Relaxed structures from a DFT study of Si on Ru's site at the prismatic ⟨a⟩ edge dislocation in Ru (P63/mmc)

They can include metastable forms and reference structures, such as a clean host or a free molecule. Learned potentials proposed many of the starting structures, and made any amorphous part.

The defect in the dipole's cell (Ru647Si), relaxed in PBEsol with the first 422 atoms held:
648
Lattice="36.5623 0 0 1.2785 27.9945 0 0 0 8.4954" pbc="T T T"
Ru 19.19 1.385 0.001
Ru 33.139 1.44 0.001
Ru 16.396 1.511 0.001
Ru 13.59 1.647 0.001
Ru 35.95 1.571 0.001
Ru 2.203 1.706 0.001
Ru 5.069 1.844 0.001
Ru 10.767 1.772 0.001
Ru 7.897 1.909 0.001
Ru 26.142 3.534 0.001
Ru 20.654 3.629 0.001
Ru 23.401 3.554 0.001
Ru 28.887 3.576 0.001
Ru 17.89 3.741 0.001
Ru 31.65 3.666 0.001
Ru 34.426 3.784 0.001
Ru 0.657 3.914 0.001
Ru 15.121 3.865 0.001
Ru 12.313 3.998 0.001
Ru 3.474 4.056 0.001
Ru 9.509 4.143 0.001
Ru 6.395 4.243 0.001
Ru 22.066 5.915 0.001
Ru 24.777 5.869 0.001
Ru 27.488 5.876 0.001
Ru 30.207 5.932 0.001
Ru 19.352 6 0.001
Ru 32.933 6.026 0.001
Ru 16.627 6.112 0.001
Ru 35.669 6.143 0.001
Ru 13.882 6.231 0.001
Ru 1.887 6.271 0.001
Ru 4.671 6.44 0
Ru 8.126 6.424 0.002
Ru 11.076 6.373 0.001
Ru 23.445 8.224 0.001
Ru 26.122 8.202 0.002
Ru 28.802 8.229 0.001
Ru 20.774 8.295 0.001
Ru 31.477 8.304 0.001
Ru 18.115 8.397 0.001
Ru 34.137 8.417 0.001
Ru 15.479 8.521 0.001
Ru 36.764 8.554 0.001
Ru 2.775 8.739 0.001
Ru 12.884 8.674 0.001
Ru 5.314 8.927 0
Ru 10.343 8.872 0.001
Ru 7.816 8.973 0
Ru 19.509 10.702 0.001
Ru 16.89 10.828 0.001
Ru 35.343 10.842 0.001
Ru 1.378 11.002 0.001
Ru 14.286 10.968 0.001
Ru 11.699 11.111 0
Ru 3.963 11.15 0
Ru 9.12 11.232 0
Ru 6.54 11.268 0
Ru 18.256 13.143 0.001
Ru 15.657 13.281 0.001
Ru 36.562 13.297 0.001
Ru 2.6 13.446 0.001
Ru 13.059 13.422 0.001
Ru 10.453 13.534 0
Ru 5.211 13.555 0
Ru 7.834 13.588 0
Ru 17.01 15.596 0.001
Ru 1.245 15.732 0.001
Ru 14.404 15.726 0.001
Ru 3.868 15.844 0.001
Ru 11.784 15.834 0.001
Ru 6.508 15.903 0
Ru 9.151 15.898 0
Ru 15.769 18.034 0.001
Ru 2.503 18.141 0.001
Ru 13.133 18.141 0.001
Ru 5.159 18.216 0.001
Ru 7.822 18.243 0
Ru 10.483 18.217 0.001
Ru 14.523 20.439 0.001
Ru 3.776 20.514 0.001
Ru 11.845 20.524 0.001
Ru 6.469 20.566 0.001
Ru 9.158 20.57 0.001
Ru 15.982 22.708 0.001
Ru 2.343 22.786 0.001
Ru 13.249 22.813 0.001
Ru 5.077 22.868 0.001
Ru 7.804 22.904 0.001
Ru 10.526 22.884 0.001
Ru 17.467 24.945 0.001
Ru 37.432 25.022 0.001
Ru 3.651 25.136 0.001
Ru 14.694 25.067 0.001
Ru 6.417 25.216 0.001
Ru 9.171 25.229 0.001
Ru 11.925 25.176 0.001
Ru 18.981 27.157 0.001
Ru 35.924 27.229 0.001
Ru 16.175 27.292 0.001
Ru 2.173 27.36 0.001
Ru 13.38 27.418 0.001
Ru 4.981 27.483 0.001
Ru 10.567 27.534 0.001
Ru 7.786 27.562 0.001
Ru 17.763 0.703 2.125
Ru 14.957 0.839 2.125
Ru 34.579 0.771 2.125
Ru 0.827 0.902 2.125
Ru 3.659 1.037 2.125
Ru 12.157 0.965 2.125
Ru 6.496 1.134 2.125
Ru 9.307 1.102 2.125
Ru 22.014 2.82 2.125
Ru 24.768 2.768 2.125
Ru 27.522 2.782 2.125
Ru 19.245 2.928 2.125
Ru 30.288 2.863 2.125
Ru 16.472 3.05 2.125
Ru 33.07 2.978 2.125
Ru 35.86 3.106 2.125
Ru 2.108 3.243 2.125
Ru 13.678 3.187 2.125
Ru 10.872 3.315 2.124
Ru 4.968 3.399 2.125
Ru 7.934 3.515 2.124
Ru 23.413 5.112 2.125
Ru 26.134 5.093 2.125
Ru 28.861 5.13 2.125
Ru 20.689 5.183 2.125
Ru 31.595 5.213 2.125
Ru 17.957 5.288 2.125
Ru 34.339 5.323 2.125
Ru 0.541 5.446 2.125
Ru 15.217 5.404 2.125
Ru 12.43 5.527 2.125
Ru 3.346 5.568 2.125
Ru 6.318 5.638 2.125
Ru 9.603 5.611 2.124
Ru 24.779 7.427 2.125
Ru 27.469 7.432 2.125
Ru 22.092 7.472 2.125
Ru 30.161 7.484 2.125
Ru 19.414 7.556 2.125
Ru 32.845 7.577 2.125
Ru 16.748 7.666 2.125
Ru 35.508 7.695 2.125
Ru 1.57 7.84 2.125
Ru 14.112 7.795 2.125
Ru 4.108 8.04 2.125
Ru 6.596 8.019 2.122
Ru 11.534 7.96 2.124
Ru 9.025 8.075 2.125
Ru 23.453 9.779 2.125
Ru 20.803 9.855 2.125
Ru 31.433 9.858 2.125
Ru 18.169 9.961 2.125
Ru 34.069 9.974 2.125
Ru 15.552 10.085 2.125
Ru 36.681 10.11 2.125
Ru 12.957 10.219 2.124
Ru 2.706 10.267 2.124
Ru 5.28 10.43 2.124
Ru 10.38 10.374 2.124
Ru 7.823 10.495 2.124
Ru 19.533 12.269 2.125
Ru 16.926 12.399 2.125
Ru 35.298 12.409 2.125
Ru 14.328 12.541 2.125
Ru 1.331 12.571 2.125
Ru 3.927 12.704 2.124
Ru 11.735 12.678 2.124
Ru 6.529 12.803 2.124
Ru 9.135 12.777 2.124
Ru 15.679 14.852 2.125
Ru 2.579 14.997 2.124
Ru 13.073 14.981 2.124
Ru 5.198 15.096 2.124
Ru 7.83 15.126 2.124
Ru 10.457 15.081 2.124
Ru 17.046 17.167 2.125
Ru 1.212 17.295 2.125
Ru 14.427 17.294 2.125
Ru 3.847 17.399 2.124
Ru 11.796 17.395 2.124
Ru 6.497 17.454 2.124
Ru 9.149 17.451 2.124
Ru 15.822 19.598 2.125
Ru 2.46 19.695 2.125
Ru 13.163 19.7 2.124
Ru 5.136 19.769 2.124
Ru 7.815 19.795 2.124
Ru 10.493 19.772 2.124
Ru 14.585 21.995 2.125
Ru 3.73 22.066 2.125
Ru 6.45 22.121 2.124
Ru 9.16 22.127 2.124
Ru 11.872 22.081 2.124
Ru 2.289 24.333 2.125
Ru 16.049 24.255 2.125
Ru 5.052 24.422 2.124
Ru 10.537 24.442 2.125
Ru 13.284 24.367 2.125
Ru 7.796 24.463 2.124
Ru 17.544 26.485 2.125
Ru 14.748 26.611 2.125
Ru 37.363 26.559 2.125
Ru 3.606 26.682 2.125
Ru 11.949 26.733 2.125
Ru 6.4 26.777 2.125
Ru 9.174 26.795 2.124
Ru 19.19 1.385 4.249
Ru 33.139 1.44 4.249
Ru 16.396 1.511 4.249
Ru 13.59 1.647 4.249
Ru 35.95 1.571 4.249
Ru 2.203 1.706 4.249
Ru 5.069 1.844 4.248
Ru 10.767 1.772 4.249
Ru 7.897 1.909 4.248
Ru 26.142 3.534 4.249
Ru 20.654 3.629 4.249
Ru 23.401 3.554 4.249
Ru 28.887 3.576 4.249
Ru 17.89 3.741 4.249
Ru 31.65 3.666 4.249
Ru 34.426 3.784 4.249
Ru 0.657 3.914 4.249
Ru 15.121 3.864 4.249
Ru 12.313 3.998 4.249
Ru 3.474 4.056 4.248
Ru 9.509 4.143 4.249
Ru 6.395 4.243 4.249
Ru 22.066 5.915 4.249
Ru 24.777 5.869 4.249
Ru 27.488 5.876 4.249
Ru 30.207 5.932 4.249
Ru 19.352 6 4.249
Ru 32.933 6.026 4.249
Ru 16.627 6.112 4.249
Ru 35.669 6.143 4.249
Ru 13.882 6.231 4.248
Ru 1.887 6.271 4.248
Ru 4.671 6.439 4.248
Ru 8.126 6.424 4.25
Ru 11.076 6.373 4.249
Ru 23.445 8.224 4.249
Ru 26.122 8.202 4.249
Ru 28.802 8.229 4.249
Ru 20.774 8.295 4.249
Ru 31.477 8.304 4.249
Ru 18.115 8.397 4.249
Ru 34.137 8.417 4.249
Ru 15.479 8.521 4.249
Ru 36.764 8.554 4.249
Ru 2.775 8.739 4.248
Ru 12.884 8.674 4.248
Ru 5.314 8.927 4.248
Ru 10.343 8.872 4.249
Ru 7.816 8.973 4.247
Ru 19.509 10.702 4.249
Ru 16.89 10.828 4.249
Ru 35.343 10.842 4.249
Ru 1.378 11.002 4.248
Ru 14.286 10.968 4.249
Ru 11.699 11.111 4.248
Ru 3.963 11.15 4.248
Ru 9.12 11.232 4.248
Ru 6.54 11.268 4.248
Ru 18.256 13.143 4.249
Ru 15.657 13.281 4.249
Ru 36.562 13.297 4.249
Ru 2.6 13.446 4.248
Ru 13.059 13.422 4.248
Ru 10.453 13.534 4.248
Ru 5.211 13.555 4.248
Ru 7.834 13.588 4.248
Ru 17.01 15.596 4.249
Ru 1.245 15.732 4.248
Ru 14.404 15.726 4.248
Ru 3.868 15.844 4.248
Ru 11.784 15.834 4.248
Ru 6.508 15.903 4.248
Ru 9.151 15.898 4.248
Ru 15.769 18.034 4.249
Ru 2.503 18.141 4.248
Ru 13.133 18.141 4.248
Ru 5.159 18.216 4.248
Ru 7.822 18.243 4.248
Ru 10.483 18.217 4.248
Ru 14.523 20.439 4.248
Ru 3.776 20.514 4.248
Ru 11.845 20.524 4.248
Ru 6.469 20.566 4.248
Ru 9.158 20.57 4.248
Ru 15.982 22.708 4.249
Ru 2.343 22.786 4.249
Ru 13.249 22.813 4.248
Ru 5.077 22.868 4.248
Ru 7.804 22.904 4.248
Ru 10.526 22.884 4.248
Ru 17.467 24.945 4.249
Ru 37.432 25.022 4.249
Ru 3.651 25.136 4.249
Ru 14.694 25.067 4.249
Ru 6.417 25.216 4.248
Ru 9.171 25.229 4.248
Ru 11.925 25.176 4.248
Ru 18.981 27.157 4.249
Ru 35.924 27.229 4.249
Ru 16.175 27.292 4.249
Ru 2.173 27.36 4.249
Ru 13.38 27.418 4.249
Ru 4.981 27.483 4.249
Ru 10.567 27.534 4.248
Ru 7.786 27.562 4.248
Ru 17.763 0.703 6.373
Ru 14.957 0.839 6.372
Ru 34.579 0.771 6.373
Ru 0.827 0.902 6.372
Ru 3.659 1.037 6.372
Ru 12.157 0.965 6.373
Ru 6.496 1.134 6.372
Ru 9.307 1.102 6.372
Ru 22.014 2.82 6.373
Ru 24.768 2.768 6.373
Ru 27.522 2.782 6.373
Ru 19.245 2.928 6.373
Ru 30.288 2.863 6.373
Ru 16.472 3.05 6.373
Ru 33.07 2.978 6.373
Ru 35.86 3.106 6.372
Ru 2.108 3.243 6.372
Ru 13.678 3.187 6.373
Ru 10.872 3.315 6.372
Ru 4.968 3.399 6.372
Ru 7.934 3.515 6.372
Ru 23.413 5.112 6.373
Ru 26.134 5.093 6.373
Ru 28.861 5.13 6.373
Ru 20.689 5.183 6.373
Ru 31.595 5.213 6.373
Ru 17.957 5.288 6.373
Ru 34.339 5.323 6.372
Ru 0.541 5.446 6.372
Ru 15.217 5.404 6.373
Ru 12.43 5.527 6.373
Ru 3.346 5.568 6.373
Ru 6.318 5.638 6.373
Ru 9.602 5.611 6.372
Ru 24.779 7.427 6.373
Ru 27.469 7.432 6.373
Ru 22.092 7.472 6.373
Ru 30.161 7.484 6.373
Ru 19.414 7.556 6.373
Ru 32.845 7.577 6.372
Ru 16.748 7.666 6.373
Ru 35.508 7.695 6.373
Ru 1.57 7.84 6.373
Ru 14.112 7.795 6.372
Ru 4.108 8.04 6.372
Ru 6.596 8.019 6.37
Ru 11.534 7.96 6.372
Ru 9.025 8.075 6.372
Ru 23.453 9.779 6.373
Ru 20.803 9.855 6.373
Ru 31.433 9.858 6.373
Ru 18.169 9.961 6.373
Ru 34.069 9.974 6.373
Ru 15.552 10.085 6.372
Ru 36.681 10.11 6.372
Ru 12.957 10.219 6.372
Ru 2.706 10.267 6.372
Ru 5.28 10.43 6.371
Ru 10.38 10.374 6.372
Ru 7.823 10.495 6.371
Ru 19.533 12.269 6.373
Ru 16.926 12.399 6.372
Ru 35.298 12.409 6.372
Ru 14.328 12.541 6.372
Ru 1.331 12.571 6.372
Ru 3.927 12.704 6.372
Ru 11.735 12.678 6.372
Ru 6.529 12.803 6.371
Ru 9.135 12.777 6.371
Ru 15.679 14.852 6.372
Ru 2.579 14.997 6.372
Ru 13.073 14.981 6.372
Ru 5.198 15.096 6.371
Ru 7.83 15.126 6.372
Ru 10.457 15.081 6.371
Ru 17.046 17.167 6.372
Ru 1.212 17.295 6.372
Ru 14.427 17.294 6.372
Ru 3.847 17.399 6.372
Ru 11.796 17.395 6.372
Ru 6.497 17.454 6.372
Ru 9.149 17.451 6.372
Ru 15.822 19.598 6.372
Ru 2.46 19.695 6.372
Ru 13.163 19.7 6.372
Ru 5.136 19.769 6.372
Ru 7.815 19.795 6.372
Ru 10.493 19.772 6.372
Ru 14.585 21.995 6.372
Ru 3.73 22.066 6.372
Ru 6.45 22.121 6.372
Ru 9.16 22.127 6.372
Ru 11.872 22.081 6.372
Ru 2.289 24.333 6.372
Ru 16.049 24.255 6.372
Ru 5.052 24.422 6.372
Ru 10.537 24.442 6.372
Ru 13.284 24.367 6.372
Ru 7.796 24.463 6.372
Ru 17.544 26.485 6.372
Ru 14.748 26.611 6.372
Ru 37.363 26.559 6.372
Ru 3.606 26.682 6.372
Ru 11.949 26.733 6.372
Ru 6.4 26.777 6.372
Ru 9.174 26.795 6.372
Ru 24.764 1.201 0.001
Ru 27.538 1.218 0.001
Ru 21.99 1.263 0.001
Ru 30.328 1.312 0.001
Ru 24.787 10.545 0.001
Ru 27.44 10.54 0.001
Ru 22.142 10.602 0.001
Ru 30.09 10.598 0.001
Ru 32.726 10.703 0.001
Ru 23.479 12.916 0.001
Ru 26.104 12.863 0.001
Ru 28.741 12.892 0.001
Ru 20.865 13.02 0.001
Ru 31.359 12.997 0.001
Ru 33.964 13.142 0.001
Ru 24.806 15.224 0.001
Ru 27.41 15.182 0.001
Ru 22.209 15.33 0.001
Ru 30.012 15.289 0.001
Ru 32.603 15.436 0.001
Ru 19.613 15.461 0.001
Ru 35.199 15.593 0.001
Ru 26.13 17.479 0.002
Ru 28.662 17.515 0.001
Ru 23.584 17.648 0.001
Ru 31.212 17.741 0.001
Ru 20.993 17.781 0.001
Ru 18.393 17.912 0.001
Ru 33.81 17.89 0.001
Ru 36.425 18.026 0.001
Si 27.37 19.78 0
Ru 25.039 19.97 0
Ru 29.716 20.022 0.001
Ru 22.452 20.051 0.001
Ru 19.85 20.205 0.001
Ru 32.333 20.163 0.001
Ru 17.194 20.328 0.001
Ru 34.972 20.306 0.001
Ru 1.089 20.422 0.001
Ru 27.567 22.21 0.001
Ru 24.322 22.383 0.001
Ru 30.585 22.426 0.001
Ru 21.51 22.473 0.001
Ru 18.719 22.589 0.001
Ru 33.386 22.552 0.001
Ru 36.159 22.676 0.001
Ru 26.011 24.473 0.002
Ru 28.924 24.558 0.001
Ru 23.054 24.69 0.001
Ru 20.259 24.81 0.001
Ru 31.836 24.758 0.001
Ru 34.634 24.892 0.001
Ru 24.631 26.889 0.002
Ru 27.436 26.856 0.002
Ru 30.263 26.941 0.001
Ru 21.778 27.033 0.001
Ru 33.109 27.097 0.001
Ru 26.152 0.432 2.125
Ru 23.371 0.461 2.125
Ru 28.951 0.507 2.123
Ru 20.558 0.58 2.125
Ru 31.764 0.638 2.125
Ru 26.114 9.753 2.125
Ru 28.779 9.78 2.125
Ru 24.784 12.098 2.125
Ru 27.429 12.09 2.124
Ru 22.152 12.165 2.124
Ru 30.071 12.151 2.125
Ru 32.693 12.265 2.125
Ru 26.103 14.401 2.126
Ru 28.729 14.432 2.127
Ru 23.486 14.464 2.126
Ru 31.338 14.548 2.126
Ru 20.881 14.581 2.124
Ru 18.282 14.717 2.125
Ru 33.936 14.705 2.124
Ru 36.534 14.86 2.125
Ru 27.402 16.707 2.133
Ru 24.821 16.762 2.121
Ru 29.981 16.836 2.124
Ru 22.251 16.9 2.121
Ru 19.658 17.033 2.124
Ru 32.554 17.004 2.122
Ru 35.153 17.158 2.124
Ru 23.63 19.151 2.116
Ru 21.073 19.328 2.122
Ru 31.141 19.272 2.115
Ru 33.723 19.447 2.122
Ru 18.47 19.477 2.122
Ru 36.354 19.585 2.123
Ru 22.851 21.631 2.124
Ru 29.255 21.569 2.141
Ru 32.046 21.726 2.123
Ru 20.055 21.768 2.124
Ru 17.31 21.882 2.124
Ru 34.826 21.858 2.125
Ru 1.003 21.972 2.124
Ru 27.517 23.719 2.114
Ru 24.422 23.866 2.123
Ru 30.458 23.942 2.121
Ru 21.623 24.003 2.126
Ru 18.816 24.131 2.124
Ru 33.277 24.086 2.127
Ru 36.073 24.215 2.124
Ru 26.042 26.083 2.125
Ru 28.853 26.137 2.123
Ru 23.165 26.228 2.124
Ru 31.732 26.29 2.125
Ru 20.347 26.35 2.125
Ru 34.549 26.428 2.125
Ru 26.155 19.012 2.167
Ru 28.608 19.053 2.166
Ru 25.774 21.578 2.154
Ru 24.764 1.201 4.249
Ru 27.539 1.219 4.249
Ru 21.99 1.263 4.249
Ru 30.328 1.312 4.249
Ru 24.786 10.544 4.249
Ru 27.44 10.541 4.249
Ru 22.141 10.602 4.249
Ru 30.09 10.596 4.249
Ru 32.726 10.703 4.249
Ru 23.478 12.915 4.249
Ru 26.105 12.865 4.249
Ru 28.739 12.893 4.249
Ru 20.864 13.02 4.249
Ru 31.359 12.997 4.249
Ru 33.964 13.141 4.248
Ru 24.801 15.218 4.249
Ru 27.408 15.184 4.249
Ru 22.204 15.327 4.249
Ru 30.015 15.286 4.249
Ru 32.606 15.433 4.249
Ru 19.612 15.458 4.249
Ru 35.2 15.591 4.249
Ru 26.117 17.488 4.249
Ru 28.664 17.543 4.249
Ru 23.567 17.639 4.248
Ru 31.228 17.738 4.249
Ru 20.989 17.781 4.248
Ru 18.39 17.913 4.249
Ru 33.813 17.892 4.249
Ru 36.428 18.027 4.248
Ru 24.919 19.937 4.248
Ru 22.415 20.042 4.249
Ru 29.831 19.975 4.249
Ru 19.834 20.203 4.248
Ru 32.363 20.157 4.248
Ru 17.195 20.327 4.249
Ru 34.985 20.305 4.249
Ru 1.089 20.421 4.249
Ru 24.317 22.389 4.249
Ru 27.586 22.351 4.248
Ru 30.594 22.432 4.248
Ru 21.503 22.473 4.248
Ru 18.718 22.591 4.248
Ru 33.39 22.553 4.249
Ru 36.161 22.677 4.249
Ru 26.007 24.483 4.25
Ru 28.947 24.582 4.249
Ru 23.058 24.69 4.249
Ru 20.257 24.81 4.249
Ru 31.827 24.757 4.249
Ru 34.639 24.893 4.249
Ru 24.628 26.893 4.249
Ru 27.438 26.86 4.249
Ru 21.778 27.034 4.249
Ru 30.268 26.951 4.249
Ru 33.11 27.097 4.249
Ru 27.353 19.973 4.251
Ru 26.154 19.012 6.331
Ru 28.607 19.052 6.332
Ru 25.776 21.578 6.342
Ru 26.152 0.432 6.373
Ru 23.371 0.461 6.374
Ru 28.951 0.507 6.374
Ru 20.558 0.58 6.373
Ru 31.764 0.638 6.373
Ru 26.114 9.753 6.373
Ru 28.779 9.78 6.373
Ru 24.784 12.098 6.372
Ru 27.429 12.089 6.373
Ru 22.152 12.164 6.373
Ru 30.07 12.151 6.372
Ru 32.692 12.265 6.373
Ru 26.103 14.401 6.372
Ru 28.729 14.432 6.371
Ru 23.486 14.464 6.372
Ru 31.338 14.548 6.372
Ru 20.881 14.581 6.373
Ru 18.282 14.717 6.373
Ru 33.936 14.705 6.373
Ru 36.534 14.86 6.373
Ru 27.402 16.707 6.364
Ru 24.821 16.761 6.376
Ru 29.98 16.835 6.374
Ru 22.251 16.9 6.376
Ru 19.658 17.033 6.373
Ru 32.554 17.004 6.375
Ru 35.153 17.159 6.373
Ru 23.629 19.151 6.381
Ru 21.073 19.328 6.375
Ru 31.141 19.272 6.382
Ru 33.723 19.447 6.375
Ru 18.47 19.477 6.375
Ru 36.354 19.585 6.374
Ru 22.851 21.631 6.372
Ru 29.256 21.568 6.355
Ru 32.046 21.726 6.374
Ru 20.055 21.768 6.373
Ru 17.31 21.882 6.373
Ru 34.826 21.857 6.372
Ru 1.003 21.972 6.373
Ru 27.518 23.719 6.383
Ru 24.422 23.866 6.373
Ru 30.458 23.942 6.377
Ru 21.623 24.003 6.371
Ru 18.816 24.131 6.373
Ru 33.277 24.086 6.371
Ru 36.073 24.215 6.373
Ru 26.042 26.084 6.374
Ru 28.853 26.137 6.376
Ru 23.165 26.228 6.373
Ru 31.732 26.29 6.373
Ru 20.347 26.35 6.372
Ru 34.549 26.428 6.372
